Relaxed surfaces of Mg2MnN2 (I4/mmm)

Miller indices refer to the conventional cell with roughly a = 3.1 Å, c = 12.2 Å. A slab's termination, or an adsorbate's site, needn't be the most stable one. Unless it was free, the lattice is the bulk crystal's, which may come from another functional.

A (110) slab (12 Mg, 6 Mn and 12 N atoms), relaxed in r2SCAN+rVV10 with the first 10 atoms held:
30
Lattice="4.3629 0 0 -2.1815 6.1898 0 0 0 25.2065" pbc="T T F"
Mn 0 0 11.515
N 0 1.88 11.515
Mg 2.181 2.14 11.515
Mg 0 4.049 11.515
N 2.181 4.31 11.515
Mn 2.181 0 13.692
N 2.181 1.88 13.692
Mg 0 2.14 13.692
Mg 2.181 4.049 13.692
N 0 4.31 13.692
N 0 1.86 7.088
N 2.181 4.329 7.088
Mg 2.181 2.201 7.158
Mg 0 3.989 7.158
Mn 0 0 7.343
Mn 2.181 0 9.089
N 2.181 1.872 9.315
N 0 4.318 9.315
Mg 0 2.13 9.352
Mg 2.181 4.06 9.352
N 0 1.872 15.892
Mg 2.181 2.13 15.854
Mg 0 4.06 15.854
N 2.181 4.318 15.892
Mn 0 0 16.118
Mn 2.181 0 17.864
Mg 0 2.201 18.048
Mg 2.181 3.988 18.048
N 2.181 1.86 18.119
N 0 4.329 18.119
